Relaxed surfaces of Sc5Zr4N10 (C2/m)

Miller indices refer to the conventional cell with roughly a = 10.2 Å, b = 4.5 Å, c = 10.2 Å, beta = 90.1°. A slab's termination, or an adsorbate's site, needn't be the most stable one. Unless it was free, the lattice is the bulk crystal's, which may come from another functional.

A (010) slab with N added as an adsorbate (41 N, 20 Sc and 16 Zr atoms), relaxed in RPBE with the first 38 atoms held:
77
Lattice="10.2417 0 0 0.0095 10.2576 0 0 0 21.7718" pbc="T T F"
N 5.126 5.129 6.001
N 9.182 3.101 6.245
N 1.07 7.157 6.245
N 0 0 6.275
Sc 8.155 1.015 6.277
N 2.916 1.141 6.317
Sc 0.963 2.026 6.318
Zr 4.085 2.977 6.321
N 2.076 4.097 6.297
Sc 0.005 5.129 6.32
N 8.175 6.161 6.297
Zr 6.167 7.281 6.321
Sc 9.288 8.231 6.318
N 7.335 9.117 6.317
Sc 2.096 9.242 6.277
N 6.18 2.252 6.367
Zr 7.119 4.174 6.39
Zr 3.133 6.084 6.39
N 4.072 8.006 6.367
N 4.058 2.925 8.441
N 6.194 7.332 8.441
Sc 0 0 8.501
Zr 3.117 0.949 8.506
N 8.164 1.026 8.473
N 1.009 2.042 8.505
Zr 6.101 1.996 8.498
Sc 9.247 3.089 8.51
Sc 2.038 4.078 8.508
N 7.279 4.073 8.482
N 0.005 5.129 8.488
N 2.972 6.184 8.482
Sc 8.213 6.179 8.508
Sc 1.005 7.169 8.51
N 9.242 8.216 8.505
Zr 4.151 8.261 8.498
N 2.087 9.231 8.473
Zr 7.135 9.309 8.506
N 5.121 0 8.557
N 5.142 5.154 10.704
Zr 6.094 7.106 10.747
N 10.238 0.004 10.787
N 2.967 1.056 10.774
Sc 8.196 1.057 10.77
Sc 1.002 2.039 10.782
N 6.195 2.199 10.802
Zr 4.107 3.024 10.807
N 9.233 3.087 10.763
N 2.062 4.099 10.786
Zr 7.094 4.175 10.758
Sc 10.235 5.131 10.769
Zr 3.135 6.051 10.773
N 8.172 6.149 10.794
N 1.012 7.172 10.762
N 4.06 8.042 10.823
Sc 9.26 8.223 10.757
Sc 2.074 9.229 10.776
N 7.293 9.204 10.778
N 4.076 3.001 12.846
N 2.895 6.241 12.942
Sc 0.976 7.177 12.947
N 6.196 7.364 12.91
Zr 4.127 8.104 12.945
Zr 7.124 9.279 12.86
Sc 0 0.008 12.955
Zr 3.136 0.916 12.974
N 8.142 1.041 12.977
N 1.028 2.023 13.016
Zr 6.197 2.166 13.021
Sc 9.278 3.102 12.951
N 7.32 3.979 12.958
Sc 2.022 4.167 13.034
N 0.01 5.124 12.989
Sc 8.141 6.157 12.986
N 9.18 8.226 13.014
N 2.071 9.233 12.992
N 5.093 10.163 13.194
N 4.142 2.643 14.121

A (010) slab with N added as an adsorbate (41 N, 20 Sc and 16 Zr atoms), relaxed in RPBE with the first 38 atoms held:
77
Lattice="10.2417 0 0 0.0095 10.2576 0 0 0 21.7718" pbc="T T F"
N 5.126 5.129 6.001
N 9.182 3.101 6.245
N 1.07 7.157 6.245
N 0 0 6.275
Sc 8.155 1.015 6.277
N 2.916 1.141 6.317
Sc 0.963 2.026 6.318
Zr 4.085 2.977 6.321
N 2.076 4.097 6.297
Sc 0.005 5.129 6.32
N 8.175 6.161 6.297
Zr 6.167 7.281 6.321
Sc 9.288 8.231 6.318
N 7.335 9.117 6.317
Sc 2.096 9.242 6.277
N 6.18 2.252 6.367
Zr 7.119 4.174 6.39
Zr 3.133 6.084 6.39
N 4.072 8.006 6.367
N 4.058 2.925 8.441
N 6.194 7.332 8.441
Sc 0 0 8.501
Zr 3.117 0.949 8.506
N 8.164 1.026 8.473
N 1.009 2.042 8.505
Zr 6.101 1.996 8.498
Sc 9.247 3.089 8.51
Sc 2.038 4.078 8.508
N 7.279 4.073 8.482
N 0.005 5.129 8.488
N 2.972 6.184 8.482
Sc 8.213 6.179 8.508
Sc 1.005 7.169 8.51
N 9.242 8.216 8.505
Zr 4.151 8.261 8.498
N 2.087 9.231 8.473
Zr 7.135 9.309 8.506
N 5.121 0 8.557
N 5.108 5.132 10.712
Sc 9.252 8.216 10.747
N 2.958 1.055 10.793
Sc 8.191 1.071 10.777
Sc 0.985 2.056 10.776
N 6.164 2.193 10.783
Zr 4.178 3.124 10.789
N 9.238 3.087 10.759
N 2.083 4.1 10.803
Zr 7.173 4.139 10.802
Sc 10.242 5.125 10.787
Zr 3.139 6.064 10.752
N 8.191 6.172 10.786
Zr 6.113 7.089 10.772
N 1.016 7.172 10.761
N 4.067 8.049 10.83
Sc 2.041 9.21 10.762
N 7.286 9.195 10.773
N 0.015 10.256 10.778
Zr 3.105 0.962 12.882
N 8.183 0.994 12.93
N 4.057 2.876 12.912
N 7.259 4.076 12.877
Sc 0.988 7.157 12.946
N 6.188 7.382 12.899
Zr 4.091 8.095 12.941
Zr 7.126 9.296 12.862
Sc 10.24 10.253 12.941
N 1.058 2.015 13.043
Zr 6.135 2.095 13.046
Sc 2.11 4.13 13
N 0.018 5.144 12.997
Sc 8.208 6.21 13.015
N 2.928 6.268 12.954
N 9.184 8.224 13.015
N 2.092 9.217 12.964
Sc 9.295 3.086 13.054
N 5.146 0.039 13.271
N 7.382 3.646 14.142

A (20-1) slab (30 N, 15 Sc and 12 Zr atoms), relaxed in r2SCAN with the first 19 atoms held:
57
Lattice="4.4769 0 0 2.2385 11.3446 0 0 0 26.5733" pbc="T T F"
N 2.238 4.574 12.046
Sc 0 0 12.213
N 2.238 0 12.213
Sc 2.238 2.277 12.215
N 4.477 2.293 12.23
Zr 4.477 4.564 12.228
Zr 2.238 6.781 12.199
N 2.238 9.052 12.196
Sc 4.477 9.068 12.212
N 4.477 6.77 12.38
Zr 4.477 2.344 14.445
N 0 0.001 14.476
N 2.238 2.127 14.485
N 4.477 4.538 14.486
Zr 4.477 6.732 14.527
N 2.238 6.948 14.487
Sc 2.238 9.101 14.521
N 4.477 9.074 14.496
Sc 4.477 11.32 14.451
N 4.477 6.861 7.406
Sc 2.238 2.235 7.728
N 4.477 2.26 7.692
Sc 4.477 4.549 7.736
N 2.238 4.579 7.718
N 2.238 9.069 7.738
N 4.477 11.325 7.694
Sc 4.477 0.035 7.757
Zr 2.238 6.802 7.785
Zr 4.477 9.057 7.796
N 2.238 2.271 9.905
Sc 4.477 2.25 9.921
N 4.477 4.408 9.902
Zr 2.238 4.58 9.907
N 2.238 6.811 9.881
N 4.477 9.193 9.897
N 2.238 11.335 9.927
Sc 2.238 0.037 9.981
Zr 2.238 9.01 9.989
N 4.477 2.329 16.568
Sc 4.477 0.015 16.81
Zr 2.238 2.291 16.795
Zr 4.477 4.506 16.787
Sc 2.238 6.804 16.783
N 4.477 6.79 16.755
N 2.238 9.073 16.762
Sc 4.477 9.085 16.777
N 2.238 0.037 16.865
N 2.238 4.503 17.018
N 2.238 2.253 18.871
Sc 2.238 9.066 18.947
N 2.238 11.169 18.936
Zr 2.238 0.13 19.002
N 4.477 4.717 18.955
N 2.238 6.795 18.98
Sc 4.477 6.846 18.993
N 4.477 9.079 18.957
Zr 2.238 4.402 19.077

A (102) slab (50 N, 25 Sc and 20 Zr atoms), relaxed in r2SCAN:
95
Lattice="4.4769 0 0 0 22.7307 0 0 0 24.3586" pbc="T T F"
N 0 20.422 7.386
N 0 11.289 7.646
N 0 2.268 7.67
Sc 2.238 2.314 7.662
Sc 0 4.55 7.707
N 2.238 4.552 7.686
N 0 6.796 7.681
Sc 2.238 6.766 7.721
Sc 0 9.01 7.717
N 2.238 9.057 7.685
Zr 2.238 11.318 7.702
N 2.238 13.436 7.67
Zr 0 13.842 7.652
Zr 0 18.114 7.691
Sc 0 22.723 7.747
N 2.238 22.705 7.741
N 0 15.897 7.79
N 2.238 18.362 7.789
Zr 2.238 20.495 7.78
N 2.238 2.282 9.749
N 2.238 11.355 9.814
N 0 13.669 9.797
N 0 18.05 9.808
N 0 0.153 9.923
N 0 4.535 9.912
Sc 2.238 4.535 9.937
Sc 0 6.807 9.895
N 2.238 6.812 9.891
Sc 2.238 9.039 9.901
N 0 9.089 9.894
Sc 0 11.329 9.898
Sc 2.238 13.69 9.869
Zr 0 15.901 9.896
Zr 2.238 18.196 9.897
N 2.238 20.466 9.893
Zr 2.238 0.016 9.952
Zr 0 2.319 9.978
N 2.238 15.931 10.123
N 0 6.829 12.046
Sc 0 9.062 12.138
N 0 11.383 12.109
Sc 2.238 11.398 12.117
Zr 2.238 20.431 12.096
Zr 0 0.03 12.151
N 0 2.273 12.179
Zr 0 4.516 12.208
N 2.238 4.701 12.197
N 2.238 9.069 12.173
Sc 0 13.638 12.179
N 2.238 13.638 12.179
N 0 15.894 12.249
Sc 2.238 15.879 12.241
Sc 0 18.215 12.22
N 2.238 18.207 12.186
N 2.238 22.575 12.161
Zr 2.238 6.846 12.263
N 0 20.447 12.313
N 2.238 11.346 14.235
N 0 0.011 14.446
Sc 2.238 0.011 14.422
Zr 0 2.227 14.381
N 0 4.393 14.436
Zr 2.238 4.53 14.406
N 2.238 6.81 14.466
Zr 2.238 9.08 14.462
Zr 0 11.376 14.462
Sc 2.238 13.587 14.49
Sc 0 15.948 14.461
N 2.238 15.922 14.544
N 0 18.188 14.465
Sc 2.238 18.238 14.457
Sc 0 20.47 14.464
N 2.238 20.465 14.468
N 2.238 2.264 14.61
N 0 9.227 14.551
N 0 13.607 14.562
Sc 0 4.554 16.612
N 2.238 4.572 16.618
Zr 2.238 6.781 16.579
N 2.238 8.915 16.57
N 0 11.38 16.568
Sc 0 18.267 16.642
Sc 2.238 20.511 16.638
Sc 2.238 2.232 16.696
N 0 2.278 16.689
Zr 0 9.163 16.668
Zr 0 13.434 16.707
N 2.238 13.841 16.688
N 0 15.988 16.712
Zr 2.238 15.958 16.657
N 2.238 18.22 16.674
N 0 20.481 16.678
Sc 0 22.727 16.652
N 2.238 22.725 16.672
N 0 6.855 16.973
